Relaxed point defects in ScSbSe3 (R3m)

Each is one defect in a periodic cell, named by the atoms that it adds and removes. Nearby atoms may have rearranged, and its site needn't be the most stable one. Unless it was free, the lattice is the bulk crystal's, which may come from another functional.

One Sc vacancy (Sb12Sc11Se36, net moment 0.7 μB), relaxed in r2SCAN+rVV10:
59
Lattice="11.8063 0 0 1.9677 7.9525 9.5004 -17.7095 -5.6803 9.5004" pbc="T T T"
Sc 3.896 -0.031 0.064
Sc 7.918 -0.036 0.066
Se -0.009 -2.248 4.225
Se -1.966 1.138 4.233
Se 1.974 1.06 4.196
Se -3.921 -2.285 4.301
Se 3.921 -2.307 4.283
Se 5.899 1.12 4.262
Sb 0.036 -0.053 5.697
Sb -3.93 -0.013 5.818
Sb 3.891 -0.003 5.759
Sb 5.891 3.407 5.833
Sb 9.86 3.388 5.814
Sb -9.81 -3.427 5.938
Sb -5.909 -3.404 5.862
Sb -1.988 -3.414 5.943
Sb 1.957 3.462 5.959
Se -11.809 -4.536 7.847
Se -7.968 -4.498 7.768
Se -3.834 -4.491 7.773
Se -5.893 -1.122 7.843
Se -1.969 -1.136 7.85
Se 1.956 -1.14 7.838
Se 3.932 2.261 7.848
Se 1.962 5.556 7.763
Se 5.915 5.659 7.845
Se -3.932 2.262 7.861
Se -0.009 2.264 7.858
Se 9.826 5.662 7.851
Sc -11.808 -2.275 9.545
Sc -5.891 1.131 9.538
Sc -1.97 1.136 9.535
Sc 1.966 1.145 9.535
Sc -7.828 -2.287 9.552
Sc -3.971 -2.287 9.556
Sc 7.874 4.531 9.551
Sc -0.006 4.574 9.564
Sc 3.94 4.575 9.563
Se -5.902 -3.375 10.834
Se -0.002 6.806 10.814
Se 3.922 6.816 10.788
Se -13.767 -3.412 10.866
Se -9.838 -3.404 10.858
Se -7.87 0.015 10.86
Se -3.928 0.01 10.876
Se 0.003 0.003 10.865
Se -5.893 3.392 10.872
Se -1.975 3.391 10.878
Se 1.971 3.4 10.869
Se 7.872 6.797 10.868
Se -13.789 -1.137 13.834
Se -9.84 -1.136 13.78
Se -5.893 -1.14 13.801
Se -7.867 2.291 13.815
Se -3.937 2.271 13.82
Se -0.006 2.296 13.826
Sb -9.837 1.132 15.331
Sb -5.904 1.142 15.373
Sb -1.972 1.156 15.391
